Relaxed structures: amorphous As36Te39Se25

A learned potential made each cell by melting and quenching, and DFT then relaxed it at 0 K.

A cell of the glass, with its volume free (36 As, 25 Se and 39 Te atoms), relaxed in r2SCAN+rVV10:
100
Lattice="14.7128 0 0 0 14.7128 0 0 0 14.7128" pbc="T T T"
As 10.023 1.147 0.019
Te 6.39 14.02 0.254
As 9.341 4.173 0.719
Te 13.942 9.86 0.754
As 13.945 12.507 0.903
Te 14.608 0.947 1.24
Se 4.018 6.731 1.548
Te 8.754 6.568 1.652
Te 2.653 12.716 1.745
As 0.454 4.057 1.969
As 9.871 10.503 2.144
Te 6.345 1.32 2.181
As 4.419 4.404 2.15
Se 10.424 1.055 2.397
As 12.063 6.336 2.368
Te 14.703 6.558 2.579
As 1.885 0.425 2.86
As 9.541 3.237 3.027
Se 12.797 12.381 2.988
Se 8.969 12.516 3.126
As 8.148 9.262 3.417
Te 5.436 11.791 3.352
Se 11.874 8.403 3.703
Te 1.879 10.041 3.721
Te 2.378 3.779 3.773
Se 5.975 5.228 3.814
Te 11.758 4.287 4.029
As 13.177 14.568 3.993
Se 6.905 0.385 4.529
Se 5.176 8.418 4.554
As 9.779 7.953 4.823
As 7.661 11.303 4.759
Se 0.739 14.43 4.859
As 4.043 10.478 5.142
As 4.601 0.295 5.254
As 6.756 3.491 5.344
Te 1.506 8.054 5.668
As 3.923 6.975 5.961
Se 12.058 13.749 6.006
Te 4.548 2.673 6.506
Se 12.964 6.53 6.496
As 9.872 5.41 6.85
As 12.873 8.941 6.845
Te 10.28 9.571 6.823
Se 10.422 3.074 6.993
Se 14.378 3.605 7.216
Te 7.174 5.392 7.155
Te 4.994 13.234 7.214
Te 0.681 11.617 7.259
As 13.894 13.815 7.575
Te 7.346 0.847 8.019
Se 2.194 0.954 8.056
Te 4.623 8.017 8.351
As 13.992 5.625 8.511
Se 1.685 5.994 8.455
As 9.185 13.717 8.458
As 13.67 2.016 8.928
As 9.058 2.644 8.953
As 2.054 8.33 8.986
As 3.18 13.768 9.088
As 7.605 10.692 9.26
Te 10.302 5.98 9.407
Te 13.24 8.746 9.449
Te 12.631 12.68 9.604
As 14.658 10.979 9.717
Te 10.467 0.699 10.03
Te 7.845 7.101 9.964
As 1.198 2.11 10.066
Se 5.3 3.491 10.089
Te 5.178 10.556 10.31
Se 8.352 12.635 10.432
Se 12.468 3.342 10.516
Se 8.78 9.327 10.826
Se 4.831 14.635 10.813
Se 2.202 8.48 11.401
Te 0.461 0.04 11.526
As 7.266 3.99 11.46
As 4.021 2.12 11.566
Te 3.82 6.554 12.127
Te 14.397 3.76 12.337
Te 13.989 6.648 12.426
Te 3.267 12.461 12.42
Se 7.557 1.789 12.454
Se 9.968 6.605 12.636
As 5.85 11.765 12.653
Te 13.189 9.604 12.822
Se 6.025 4.708 13.439
Te 12.224 12.811 13.493
Se 12.12 0.659 13.639
As 5.546 2.293 13.658
As 8.186 7.524 13.978
Te 1.925 14.559 13.996
As 11.915 6.616 14.057
Te 9.088 13.423 14.3
As 2.447 6.602 14.396
Te 8.763 10.135 14.371
Te 2.596 10.422 14.361
Te 1.98 3.995 14.458
Te 5.429 10.019 14.556
Te 11.909 4.03 14.686

A cell of the glass, with its volume free (36 As, 25 Se and 39 Te atoms), relaxed in r2SCAN+rVV10:
100
Lattice="14.5728 0 0 0 14.5728 0 0 0 14.5728" pbc="T T T"
Se 6.291 0.538 0.201
Se 13.599 11.65 0.441
Se 14.029 3.593 0.538
Se 1.993 9.381 0.463
Te 5.658 12.636 0.598
As 10.771 6.608 0.984
As 8.904 9.739 1.231
As 1.752 3.998 1.275
Te 10.06 12.1 1.315
As 14.332 13.795 1.265
Se 12.253 0.366 1.771
Te 13.201 6.538 2.036
Te 2.868 0.745 2.222
Te 9.08 2.313 2.444
As 6.712 1.171 2.519
Te 5.166 3.363 2.58
Te 4.882 8.576 2.619
As 7.014 5.297 2.711
Te 3.931 12.826 2.8
Te 12.976 9.102 2.953
Se 8.423 13.101 3.017
Te 1.942 5.921 3.093
As 9.5 7.156 3.056
Te 13.395 2.047 3.347
As 5.499 6.542 4.24
Se 10.758 8.87 4.204
Se 1.717 10.348 4.241
Se 10.372 5.242 4.26
As 8.286 3.994 4.402
Te 6.428 10.222 4.354
Te 13.581 12.789 4.447
Te 9.823 14.417 4.739
As 0.156 0.5 5.046
As 1.397 4.363 5.16
As 2.715 8.529 5.402
As 7.152 7.843 5.618
Se 5.882 14.124 5.599
Se 14.054 5.724 5.708
As 0.668 11.546 6.105
As 6.07 1.799 6.198
Te 10.771 12.189 6.188
Te 3.406 5.035 6.737
Te 3.46 2.059 6.847
Se 7.028 5.282 6.783
As 4.272 9.954 6.782
As 13.139 1.022 6.881
Te 10.646 2.731 6.915
Te 13.661 9.587 6.937
Te 8.348 10.986 6.929
Te 3.417 13.665 7.189
Te 10.673 7.21 7.294
As 1.19 8.097 7.409
Se 5.694 8.174 7.558
As 13.015 4.652 7.651
Se 14.523 2.721 7.927
As 7.64 13.332 7.96
Te 9.148 4.886 8.065
Se 7.042 1.707 8.523
Te 13.695 13.535 8.487
Te 2.703 9.624 8.982
Te 5.628 12.17 9.409
Te 1.689 14.074 9.419
As 3.685 2.092 9.629
Se 5.73 3.35 9.562
Te 13.957 6.216 9.74
As 10.084 7.908 9.793
Se 9.117 13.21 9.936
Te 2.244 4.285 10.001
Te 11.608 1.204 10.245
Se 11.219 9.969 10.221
As 13.596 9.53 10.499
As 7.999 11.191 10.555
Se 6.726 6.718 10.785
As 9.903 3.013 11.059
Te 11.503 6.081 11.052
Te 4.864 14.005 11.232
Se 13.967 11.767 11.4
As 0.917 2.706 11.724
As 4.563 7.424 11.776
Se 4.717 9.823 11.915
As 8.184 1.519 12.071
As 1.647 11.337 12.059
Te 11.438 14.084 12.495
Te 8.211 5.858 12.657
As 1.632 8.844 12.705
Te 3.245 2.35 12.898
As 14.424 4.645 12.944
Te 13.66 8.379 12.885
Se 8.008 11.801 12.851
Te 11.02 3.385 13.427
Te 6.997 3.499 13.398
As 7.753 9.538 13.6
Se 0.318 0.204 13.652
As 9.846 1.048 13.893
Te 2.023 5.796 13.918
As 2.673 0.108 14.161
Se 5.093 7.224 14.173
As 5.389 9.611 14.326
Se 10.768 8.801 14.563
As 1.412 11.66 14.567

A cell of the glass, with its volume free (36 As, 25 Se and 39 Te atoms), relaxed in r2SCAN+rVV10:
100
Lattice="14.6013 0 0 0 14.6013 0 0 0 14.6013" pbc="T T T"
As 1.787 3.537 0.025
As 8.65 0.307 0.143
Te 0.068 0.122 0.349
Te 6.638 6.805 0.644
Te 7.76 9.277 0.636
Se 10.795 6.066 1.031
Te 3.846 9.898 1.322
Se 3.014 5.167 1.365
Te 3.632 14.106 1.688
Te 10.968 2.199 1.805
As 9.362 4.369 1.827
Te 1.07 10.813 1.893
Te 12.654 10.975 2.024
As 11.626 13.422 2.014
Te 5.819 3.335 2.155
Te 13.992 7.4 2.226
As 7.442 14.22 2.22
Te 13.914 4.59 2.314
As 5.272 11.526 2.829
As 11.384 7.593 2.876
Te 2.274 1.341 3.325
As 7.608 1.831 3.441
Te 9.473 13.199 3.583
As 6.189 9.363 3.784
Te 12.839 2.323 3.954
Se 8.821 5.202 3.983
As 4.19 2.956 4.162
Te 3.07 7.825 4.333
As 1.006 4.894 4.398
Se 0.315 12.978 4.504
Se 3.697 11.742 4.657
Te 12.621 14.123 4.725
As 0.542 8.695 4.847
Te 11.13 5.946 4.933
Se 8.261 9.42 4.965
Te 12.215 10.007 5.023
Se 5.88 1.474 5.118
Se 0.867 2.855 5.534
Se 5.665 6.178 5.544
As 4.513 9.685 5.608
Te 14.122 6.479 6.014
As 9.202 11.327 6.175
Te 7.267 13.119 6.21
As 13.931 11.61 6.327
Te 9.183 0.863 6.519
As 3.497 5.937 6.525
Se 1.133 10.09 6.81
Se 11.147 3.055 7.009
As 6.894 4.684 7.068
Se 1.784 14.27 7.06
Te 4.621 3.596 7.934
As 13.972 4.116 7.929
Te 11.971 9.481 7.869
As 14.227 14.039 8.065
Se 9.433 9.902 8.164
As 9.716 6.071 8.446
Se 3.672 7.485 8.394
Te 10.681 13.571 8.618
Te 7.878 1.831 8.778
Se 7.302 6.203 8.861
As 1.308 7.16 8.868
Te 3.127 0.526 9.07
As 10.507 3.807 9.203
Se 1.386 4.749 9.15
Se 3.769 11.372 9.193
Te 13.566 1.78 9.397
Se 12.529 5.277 9.452
Se 6.934 13.158 9.917
Te 0.166 12.589 10.171
As 8.892 14.493 10.311
Se 10.246 7.431 10.395
Se 6.863 9.629 10.401
Te 4.764 4.418 10.632
As 2.751 13.018 10.615
Te 10.753 11.756 10.78
As 4.529 9.861 10.983
Se 1.544 8.05 11.159
Te 0.705 1.801 11.526
As 13.779 7.76 11.469
As 4.319 2.003 11.584
As 7.287 11.643 11.758
As 6.755 1.559 11.919
As 8.505 6.97 11.998
Se 11.488 0.777 12.394
Te 9.579 4.578 12.525
As 1.699 5.166 12.712
Se 5.036 11.475 12.698
As 11.945 13.068 12.767
Te 13.416 9.945 12.943
Te 4.96 6.916 13.033
Te 13.803 5.74 13.201
Te 9.822 8.782 13.41
As 13.416 1.892 13.456
Se 6.594 14.368 13.548
Te 7.407 3.39 13.706
Te 1.392 10.524 13.709
As 2.545 14.547 13.931
As 3.742 2.153 14.01
As 2.625 6.89 14.296
Te 9.953 12.541 14.524

A cell of the glass, with its volume free (36 As, 25 Se and 39 Te atoms), relaxed in r2SCAN+rVV10:
100
Lattice="14.7063 0 0 0 14.7063 0 0 0 14.7063" pbc="T T T"
Se 11.371 14.225 0.013
Te 12.905 6.271 0.416
Te 6.809 4.781 0.476
Te 13.535 10.988 0.48
As 9.367 5.358 0.735
As 10.983 11.925 0.694
Se 0.201 14.152 0.737
As 10.099 2.992 0.904
As 4.142 8.06 0.901
As 1.478 1.485 1.084
Te 6.789 2.139 1.395
As 1.222 5.717 1.607
Te 9.704 9.068 1.618
As 12.835 0.264 1.747
Te 12.493 3.842 1.681
As 3.085 12.93 1.73
Se 6.803 8.095 2.014
Te 12.299 8.6 2.099
Se 3.569 5.081 2.171
Se 6.763 13.688 2.268
Se 3.227 0.512 2.467
Se 3.433 8.966 3.031
As 8.825 2.617 3.051
As 5.068 12.132 3.057
Se 1.567 11.933 3.416
Se 9.689 0.358 3.455
Te 0.86 7.33 3.706
Te 12.671 13.212 3.72
Te 9.368 6.322 3.863
As 5.755 8.922 3.938
As 0.504 14.015 3.944
Se 1.04 3.293 4.001
As 6.93 5.288 4.297
As 2.986 4.7 4.478
As 7.735 13.968 4.481
Se 4.698 2.929 4.71
Te 13.14 6.259 4.655
Te 8.423 11.361 4.69
Te 12.364 2.373 5.061
Se 4.611 13.126 5.225
Se 5.672 6.977 5.463
As 14.258 4.055 5.729
As 10.007 5.348 6.234
Se 7.865 2.198 6.31
Te 0.808 9.585 6.505
Te 0.967 13.69 6.535
As 7.638 4.6 6.593
Te 4.584 10.97 6.589
Te 12.763 8.984 6.781
Te 9.433 7.815 6.965
Te 3.975 2.235 7.061
Te 2.019 7.19 7.099
Te 7.334 10.949 7.175
Te 9.96 13.948 7.276
As 12.735 1.177 7.445
As 12.568 11.531 7.491
Te 0.659 1.509 7.606
As 6.406 2.086 8.245
Te 11.589 3.39 8.443
As 6.242 14.273 8.38
Te 4.535 5.336 8.806
Te 10.313 11.543 8.806
Te 5.552 7.948 9.06
Se 0.108 5.027 9.224
As 9.447 0.753 9.414
Te 14.208 12.24 9.514
As 8.827 7.829 9.569
As 1.675 6.811 9.718
Te 3.894 14.357 9.68
Se 8.985 5.454 9.785
As 1.364 10.372 9.85
Se 14.665 8.464 10.241
Se 7.672 14.01 10.333
Te 11.185 8.748 10.438
As 13.011 1.118 10.554
As 11.927 3.282 11.049
Se 10.995 14.575 11.07
As 13.584 5.152 11.288
Te 4.341 4.368 11.427
Te 5.764 2.019 11.488
As 4.245 12.522 11.544
Te 4.558 8.742 11.601
As 6.787 10.137 11.855
As 1.23 1.943 12.017
As 8.015 5.125 12.027
Te 8.453 2.566 12.112
As 1.272 10.676 12.306
Te 13.418 11.302 12.327
Se 2.037 12.989 12.357
Se 13.991 0.619 12.696
Se 7.955 8.22 12.761
Te 0.609 4.266 13.045
As 10.254 8.947 12.992
Te 9.895 11.582 13.015
Se 10.119 5.625 13.099
Te 5.68 13.447 13.59
Se 2.812 1.441 13.775
As 6.397 10.984 14.193
Se 4.095 10.204 14.417
Te 1.657 7.673 14.593

A cell of the glass, with its volume free (36 As, 25 Se and 39 Te atoms), relaxed in r2SCAN+rVV10:
100
Lattice="14.6295 0 0 0 14.6295 0 0 0 14.6295" pbc="T T T"
Se 9.781 8.604 0.118
Te 3.138 4.537 0.189
Se 6.915 10.829 0.402
Te 10.372 14.296 0.407
As 5.438 7.879 0.7
Te 0.025 9.864 0.786
Se 14.241 4.015 0.927
As 12.58 2.26 1.075
Se 8.33 2.315 1.274
Te 10.216 5.07 1.629
As 1.64 2.943 1.66
Se 2.903 14.174 1.693
Te 2.567 10.215 1.787
As 8.488 9.722 1.858
Te 12.003 7.123 2.076
Te 3.744 6.444 2.21
Te 13.057 11.772 2.15
As 5.29 14.322 2.169
As 7.198 7.62 2.415
Te 5.778 11.637 2.762
As 5.685 3.717 3.063
As 7.271 1.801 3.402
As 13.892 5.947 3.546
As 2.133 4.161 3.771
Se 5.551 8.71 3.757
Se 8.823 12.808 3.851
Te 10.815 14.559 3.92
Te 14.296 0.37 4.035
Te 2.126 13.719 4.121
Se 3.904 2.607 4.29
Te 12.53 3.883 4.43
As 8.663 3.348 4.796
Se 6.825 4.914 4.867
Te 14.416 9.346 4.939
Te 9.33 8.535 5.187
Te 0.349 2.808 5.396
As 13.271 7.116 5.641
Te 4.838 12.228 5.631
As 9.182 11.18 5.702
As 2.898 10.47 5.8
As 11.605 11.756 5.788
Te 2.942 6.582 5.914
As 6.914 14.537 6.3
Te 6.868 8.506 6.49
As 10.997 14.029 6.543
Te 8.477 1.909 6.985
Te 0.568 5.936 7.128
Se 1.419 11.883 7.119
Te 4.552 0.567 7.318
As 14.625 9.933 7.497
Te 13.346 0.014 7.649
Te 3.588 8.652 7.645
Te 4.871 3.202 8.03
Te 11.859 3.273 8.129
Te 8.279 5.255 8.078
Te 12.188 10.738 8.102
Te 8.274 13.265 8.22
Te 10.954 5.887 8.27
As 8.102 7.802 8.83
Te 6.592 11.168 9.015
Se 1.646 1.734 9.251
Se 13.403 7.681 9.802
Se 12.159 13.842 9.802
Se 10.305 2.552 10.08
As 0.929 3.903 10.075
Se 6.237 7.683 10.329
Te 3.128 5.37 10.405
As 4.807 2.587 10.604
As 3.128 10.558 10.647
Te 4.152 12.994 10.588
Se 6.546 0.817 10.817
As 11.365 8.635 10.774
As 12.817 5.655 11.063
As 0.59 0.702 11.205
As 11.796 1.13 11.328
Te 0.721 11.157 11.342
Se 6.443 4.147 11.398
As 1.503 7.301 11.427
Se 9.049 10.364 11.445
Te 6.76 11.719 11.732
Se 9.111 5.893 11.795
Se 0.466 2.874 12.243
As 7.726 2.304 12.306
Te 9.832 14.249 12.333
As 11.2 6.885 12.53
As 7.504 7.614 12.474
Se 12.357 10.119 12.452
Te 2.729 14.442 12.623
Se 14.623 5.966 12.74
As 4.122 9.622 12.774
Se 2.419 8.056 13.509
As 10.246 10.687 13.489
As 1.322 12.308 13.611
Se 5.997 6.161 13.718
Te 11.119 3.678 13.987
As 3.563 11.497 14.341
Te 14.105 0.521 14.41
As 6.352 2.086 14.502
As 12.587 12.976 14.504
Se 6.145 14.298 14.562

A cell of the glass, with its volume free (36 As, 25 Se and 39 Te atoms), relaxed in r2SCAN+rVV10:
100
Lattice="14.5896 0 0 0 14.5896 0 0 0 14.5896" pbc="T T T"
Se 1.838 9.93 0.189
As 7.526 5.055 0.33
As 1.983 12.375 0.428
Se 11.857 11.091 0.895
As 8.009 9.091 0.96
Te 4.92 5.03 1.065
As 12.826 5.334 1.149
Se 11.862 3.129 1.293
Se 3.291 0.695 1.529
Te 5.423 8.739 1.488
Te 9.26 14.058 1.554
As 11.854 13.365 1.665
Te 5.736 0.109 1.756
As 8.859 6.656 1.795
Te 4.809 11.433 1.84
As 13.68 1.835 2.289
Te 0.91 3.77 2.348
As 14.522 7.901 2.305
Se 0.707 12.778 2.457
Te 6.556 2.572 2.748
Se 2.102 7.177 2.958
Te 8.556 10.526 3.007
As 11.309 10.351 3.186
Se 12.661 6.568 3.276
Te 9.132 4.471 3.459
As 1.97 14.536 3.49
Se 14.266 9.79 3.773
Se 11.704 12.601 3.975
As 3.284 10.976 4.099
Te 12.392 2.001 4.617
Te 6.266 6.461 4.721
Se 3.54 13.279 4.836
Te 8.868 7.996 4.926
Te 8.041 1.777 5.013
Te 4.035 4.389 5.027
As 5.454 10.02 5.001
Te 0.043 4.642 5.209
Se 6.702 13.217 5.247
As 10.101 5.682 5.541
As 2.14 6.294 5.612
As 0.637 8.887 5.768
As 8.884 12.509 6.058
Se 4.874 8.06 6.295
Te 14.131 0.799 6.396
As 1.422 2.702 6.382
Te 11.179 10.03 6.519
Se 1.455 10.953 6.559
Te 5.796 1.294 6.702
As 5.662 11.66 6.842
As 8.118 4.934 6.882
Te 13.051 8.104 7.076
Te 9.831 0.187 7.187
Te 4.92 3.759 7.591
Se 7.858 11.116 7.744
As 7.915 7.145 8.009
Te 12.376 12.266 7.956
Te 2.807 0.21 8.279
Te 2.139 5.923 8.407
Se 9.409 3.62 8.501
As 1.121 3.554 8.741
Se 13.406 4.218 8.659
Te 2.637 9.527 8.909
Se 10.014 7.191 9.162
As 12.478 2.116 9.417
As 4.248 11.542 9.607
Se 6.419 6.444 9.739
Te 0.73 13.674 9.709
Te 9.862 14.077 9.845
Te 13.254 10.601 9.922
As 4.414 1.185 10.177
Se 6.044 13.982 10.171
As 9.954 5.118 10.3
As 6.136 10.004 10.312
As 7.799 1.059 10.395
As 14.423 1.342 10.853
Te 13.363 7.229 10.895
As 7.597 4.847 11.099
Se 3.332 8.044 11.109
As 7.817 11.611 11.281
Se 9.451 9.787 11.421
Te 11.551 2.856 11.821
Se 3.776 4.294 11.888
As 11.499 10.969 11.904
Se 2.999 0.726 12.06
Te 3.553 11.687 12.161
As 4.849 9.377 12.344
Te 12.616 0.35 12.534
Te 14.369 5.089 12.517
As 0.915 10.393 12.575
Te 7.343 6.712 12.913
Te 7.978 1.316 13.011
Te 12.924 8.995 13.04
As 3.995 6.165 13.386
Se 0.066 12.506 13.391
As 3.586 2.566 13.566
Se 7.154 12.018 13.594
As 9.032 13.576 13.584
Te 0.992 2.596 14.205
Te 1.46 6.557 14.173
Te 10.65 6.266 14.47
